Relaxed structures from a DFT study of CHC(O)CHC adsorbed on Mo(110)

They can include metastable forms and reference structures, such as a clean host or a free molecule. Learned potentials proposed many of the starting structures, and made any amorphous part.

A slab (C4H2Mo64O), relaxed in rev-vdW-DF2 with the first 32 atoms held:
71
Lattice="10.9074 0 0 -3.6358 10.2836 0 0 0 22.5" pbc="T T F"
Mo 0 0 6
Mo 2.727 0 6
Mo 5.454 0 6
Mo 8.181 0 6
Mo -0.909 2.571 6
Mo 1.818 2.571 6
Mo 4.545 2.571 6
Mo 7.272 2.571 6
Mo -1.818 5.142 6
Mo 0.909 5.142 6
Mo 3.636 5.142 6
Mo 6.363 5.142 6
Mo -2.727 7.713 6
Mo 0 7.713 6
Mo 2.727 7.713 6
Mo 5.454 7.713 6
Mo 0.909 1.285 8.226
Mo 3.636 1.285 8.226
Mo 6.363 1.285 8.226
Mo 9.089 1.285 8.226
Mo 0 3.856 8.226
Mo 2.727 3.856 8.226
Mo 5.454 3.856 8.226
Mo 8.181 3.856 8.226
Mo -0.909 6.427 8.226
Mo 1.818 6.427 8.226
Mo 4.545 6.427 8.226
Mo 7.272 6.427 8.226
Mo -1.818 8.998 8.226
Mo 0.909 8.998 8.226
Mo 3.636 8.998 8.226
Mo 6.363 8.998 8.226
Mo 9.981 2.534 10.426
Mo 9.082 5.092 10.44
Mo 2.733 7.762 10.448
Mo 5.463 0.015 10.461
Mo 8.192 0 10.471
Mo 1.805 2.575 10.482
Mo 4.531 2.579 10.467
Mo 7.261 2.562 10.469
Mo 0.888 5.128 10.451
Mo 6.359 5.143 10.457
Mo 3.628 5.15 10.459
Mo -2.714 7.697 10.473
Mo 0.012 7.704 10.475
Mo 5.454 7.719 10.455
Mo -3.626 10.281 10.459
Mo -0.885 10.266 10.484
Mo 0.92 1.302 12.605
Mo 3.633 1.317 12.61
Mo 6.372 1.307 12.573
Mo 9.129 1.308 12.6
Mo 5.419 3.882 12.605
Mo 8.211 3.867 12.578
Mo 1.888 6.424 12.583
Mo 4.57 6.419 12.608
Mo 7.249 6.436 12.597
Mo -1.813 9.015 12.63
Mo 3.687 9 12.61
Mo 6.369 8.996 12.604
Mo 2.754 3.833 12.654
Mo 0.019 3.885 12.715
Mo -0.975 6.374 12.66
Mo 0.962 9.074 12.785
C 0.682 5.309 13.999
C -0.548 7.91 14.079
C 0.828 7.682 14.599
C 1.334 6.331 14.771
H -1.178 8.495 14.802
O 1.529 8.798 14.816
H 2.139 6.152 15.49

A slab (C4H2Mo64O), relaxed in rev-vdW-DF2 with the first 32 atoms held:
71
Lattice="10.9074 0 0 -3.6358 10.2836 0 0 0 22.5" pbc="T T F"
Mo 0 0 6
Mo 2.727 0 6
Mo 5.454 0 6
Mo 8.181 0 6
Mo -0.909 2.571 6
Mo 1.818 2.571 6
Mo 4.545 2.571 6
Mo 7.272 2.571 6
Mo -1.818 5.142 6
Mo 0.909 5.142 6
Mo 3.636 5.142 6
Mo 6.363 5.142 6
Mo -2.727 7.713 6
Mo 0 7.713 6
Mo 2.727 7.713 6
Mo 5.454 7.713 6
Mo 0.909 1.285 8.226
Mo 3.636 1.285 8.226
Mo 6.363 1.285 8.226
Mo 9.089 1.285 8.226
Mo 0 3.856 8.226
Mo 2.727 3.856 8.226
Mo 5.454 3.856 8.226
Mo 8.181 3.856 8.226
Mo -0.909 6.427 8.226
Mo 1.818 6.427 8.226
Mo 4.545 6.427 8.226
Mo 7.272 6.427 8.226
Mo -1.818 8.998 8.226
Mo 0.909 8.998 8.226
Mo 3.636 8.998 8.226
Mo 6.363 8.998 8.226
Mo 1.857 2.59 10.434
Mo 0.908 5.156 10.442
Mo 5.433 7.682 10.435
Mo 8.145 7.686 10.413
Mo 2.74 0.009 10.516
Mo 5.457 -0.001 10.474
Mo -0.904 2.572 10.457
Mo 4.574 2.577 10.45
Mo 7.295 2.561 10.47
Mo -1.812 5.138 10.455
Mo 3.64 5.15 10.466
Mo 6.364 5.127 10.459
Mo -0.012 7.722 10.47
Mo 2.711 7.735 10.472
Mo 4.559 10.277 10.481
Mo 7.27 10.281 10.483
Mo 6.383 1.265 12.621
Mo 5.457 3.829 12.594
Mo 8.195 3.84 12.603
Mo 0.018 3.882 12.582
Mo 2.757 3.913 12.559
Mo -0.9 6.402 12.611
Mo 4.572 6.438 12.588
Mo 7.25 6.38 12.566
Mo 1.801 6.465 12.589
Mo -1.847 8.831 12.627
Mo 3.637 9.018 12.599
Mo 6.354 8.983 12.637
Mo 3.714 1.281 12.654
Mo 9.123 1.283 12.748
Mo 0.927 1.468 12.656
Mo 0.894 9.014 12.794
C 10.557 0.295 13.943
O 2.253 0.974 14.191
C -0.536 9.013 14.437
C -3.082 9.649 14.606
C -1.633 9.941 14.55
H -0.494 8.183 15.16
H 7.491 8.906 15.342

A slab (C4H2Mo64O), relaxed in rev-vdW-DF2 with the first 32 atoms held:
71
Lattice="10.9074 0 0 -3.6358 10.2836 0 0 0 22.5" pbc="T T F"
Mo 0 0 6
Mo 2.727 0 6
Mo 5.454 0 6
Mo 8.181 0 6
Mo -0.909 2.571 6
Mo 1.818 2.571 6
Mo 4.545 2.571 6
Mo 7.272 2.571 6
Mo -1.818 5.142 6
Mo 0.909 5.142 6
Mo 3.636 5.142 6
Mo 6.363 5.142 6
Mo -2.727 7.713 6
Mo 0 7.713 6
Mo 2.727 7.713 6
Mo 5.454 7.713 6
Mo 0.909 1.285 8.226
Mo 3.636 1.285 8.226
Mo 6.363 1.285 8.226
Mo 9.089 1.285 8.226
Mo 0 3.856 8.226
Mo 2.727 3.856 8.226
Mo 5.454 3.856 8.226
Mo 8.181 3.856 8.226
Mo -0.909 6.427 8.226
Mo 1.818 6.427 8.226
Mo 4.545 6.427 8.226
Mo 7.272 6.427 8.226
Mo -1.818 8.998 8.226
Mo 0.909 8.998 8.226
Mo 3.636 8.998 8.226
Mo 6.363 8.998 8.226
Mo -1.783 5.169 10.412
Mo 0.93 5.173 10.435
Mo 5.454 7.699 10.442
Mo 4.506 10.264 10.434
Mo 2.704 0.01 10.47
Mo 10.902 -0.001 10.457
Mo -0.907 2.573 10.484
Mo 1.803 2.577 10.481
Mo 4.541 2.572 10.474
Mo 7.258 2.562 10.516
Mo 3.652 5.119 10.472
Mo 6.374 5.132 10.47
Mo -0.001 7.728 10.459
Mo 2.723 7.705 10.466
Mo 8.174 7.717 10.454
Mo 1.789 10.278 10.451
Mo 3.615 1.306 12.621
Mo 2.724 3.837 12.599
Mo 0.007 3.871 12.638
Mo 8.207 4.024 12.629
Mo 1.79 6.417 12.588
Mo 4.562 6.389 12.589
Mo -0.888 6.473 12.566
Mo 7.263 6.453 12.611
Mo 3.606 8.942 12.559
Mo -1.833 9.014 12.603
Mo 0.905 9.024 12.594
Mo 6.344 8.972 12.582
Mo 9.072 1.102 12.656
Mo 0.875 1.287 12.748
Mo 6.285 1.29 12.653
Mo 5.468 3.84 12.794
C -0.56 2.276 13.942
O 7.744 1.593 14.191
C 6.895 3.837 14.439
C 7.993 2.91 14.551
C 9.441 3.206 14.605
H 6.853 4.667 15.161
H -1.133 3.95 15.34

A slab (C4H2Mo64O), relaxed in rev-vdW-DF2 with the first 32 atoms held:
71
Lattice="10.9074 0 0 -3.6358 10.2836 0 0 0 22.5" pbc="T T F"
Mo 0 0 6
Mo 2.727 0 6
Mo 5.454 0 6
Mo 8.181 0 6
Mo -0.909 2.571 6
Mo 1.818 2.571 6
Mo 4.545 2.571 6
Mo 7.272 2.571 6
Mo -1.818 5.142 6
Mo 0.909 5.142 6
Mo 3.636 5.142 6
Mo 6.363 5.142 6
Mo -2.727 7.713 6
Mo 0 7.713 6
Mo 2.727 7.713 6
Mo 5.454 7.713 6
Mo 0.909 1.285 8.226
Mo 3.636 1.285 8.226
Mo 6.363 1.285 8.226
Mo 9.089 1.285 8.226
Mo 0 3.856 8.226
Mo 2.727 3.856 8.226
Mo 5.454 3.856 8.226
Mo 8.181 3.856 8.226
Mo -0.909 6.427 8.226
Mo 1.818 6.427 8.226
Mo 4.545 6.427 8.226
Mo 7.272 6.427 8.226
Mo -1.818 8.998 8.226
Mo 0.909 8.998 8.226
Mo 3.636 8.998 8.226
Mo 6.363 8.998 8.226
Mo 4.486 2.555 10.441
Mo 6.395 5.175 10.414
Mo -2.715 7.743 10.434
Mo -0.935 10.265 10.434
Mo 5.437 0.001 10.475
Mo 8.18 0.001 10.457
Mo 1.807 2.557 10.465
Mo 7.258 2.582 10.484
Mo 9.993 2.573 10.465
Mo 0.929 5.124 10.466
Mo 3.632 5.139 10.473
Mo -1.81 5.151 10.479
Mo 0.006 7.713 10.467
Mo 2.738 7.713 10.459
Mo 5.466 7.71 10.484
Mo 7.269 10.281 10.465
Mo 5.441 3.888 12.534
Mo 6.438 1.247 12.639
Mo 0.922 1.287 12.6
Mo 3.654 1.297 12.644
Mo 9.074 1.307 12.618
Mo 0.042 3.844 12.618
Mo -0.914 6.426 12.586
Mo 1.843 6.421 12.593
Mo 4.488 6.49 12.628
Mo -1.823 9.007 12.59
Mo 0.903 9.021 12.595
Mo 3.637 8.992 12.62
Mo 6.372 8.979 12.604
Mo 8.215 3.833 12.709
Mo 7.286 6.409 12.663
Mo 2.642 3.911 12.865
C 6.798 4.767 13.972
C 5.049 2.248 14.054
H 5.958 1.814 14.605
C 4.621 3.547 14.585
C 5.516 4.703 14.635
O 3.297 3.765 14.764
H 5.052 5.619 15.057

A slab (C4H2Mo64O), relaxed in rev-vdW-DF2 with the first 32 atoms held:
71
Lattice="10.9074 0 0 -3.6358 10.2836 0 0 0 22.5" pbc="T T F"
Mo 0 0 6
Mo 2.727 0 6
Mo 5.454 0 6
Mo 8.181 0 6
Mo -0.909 2.571 6
Mo 1.818 2.571 6
Mo 4.545 2.571 6
Mo 7.272 2.571 6
Mo -1.818 5.142 6
Mo 0.909 5.142 6
Mo 3.636 5.142 6
Mo 6.363 5.142 6
Mo -2.727 7.713 6
Mo 0 7.713 6
Mo 2.727 7.713 6
Mo 5.454 7.713 6
Mo 0.909 1.285 8.226
Mo 3.636 1.285 8.226
Mo 6.363 1.285 8.226
Mo 9.089 1.285 8.226
Mo 0 3.856 8.226
Mo 2.727 3.856 8.226
Mo 5.454 3.856 8.226
Mo 8.181 3.856 8.226
Mo -0.909 6.427 8.226
Mo 1.818 6.427 8.226
Mo 4.545 6.427 8.226
Mo 7.272 6.427 8.226
Mo -1.818 8.998 8.226
Mo 0.909 8.998 8.226
Mo 3.636 8.998 8.226
Mo 6.363 8.998 8.226
Mo 5.48 0.019 10.435
Mo 7.26 2.541 10.434
Mo 9.057 5.109 10.414
Mo 0.059 7.728 10.441
Mo 0.001 -0.001 10.457
Mo 2.744 -0.001 10.475
Mo 8.183 0.003 10.466
Mo 1.807 2.57 10.459
Mo 4.539 2.571 10.467
Mo 9.986 2.573 10.485
Mo 0.912 5.145 10.473
Mo 6.355 5.132 10.479
Mo 3.615 5.16 10.466
Mo -2.713 7.701 10.484
Mo 2.737 7.727 10.465
Mo 5.46 7.711 10.465
Mo -0.896 6.395 12.534
Mo 0.908 1.291 12.62
Mo 3.642 1.263 12.595
Mo 6.368 1.277 12.591
Mo 9.08 1.306 12.603
Mo 0.057 3.793 12.627
Mo 2.702 3.863 12.593
Mo 5.459 3.858 12.586
Mo 4.503 6.44 12.618
Mo -1.892 9.036 12.639
Mo 0.891 8.987 12.643
Mo 3.623 8.996 12.6
Mo 6.378 8.977 12.618
Mo 8.167 3.876 12.664
Mo 7.237 6.452 12.709
Mo 1.902 6.372 12.866
C 8.653 5.52 13.972
C -0.504 8.036 14.055
C -0.974 5.581 14.636
C -0.077 6.736 14.587
H -1.413 8.469 14.605
O 1.247 6.518 14.765
H -0.513 4.665 15.058
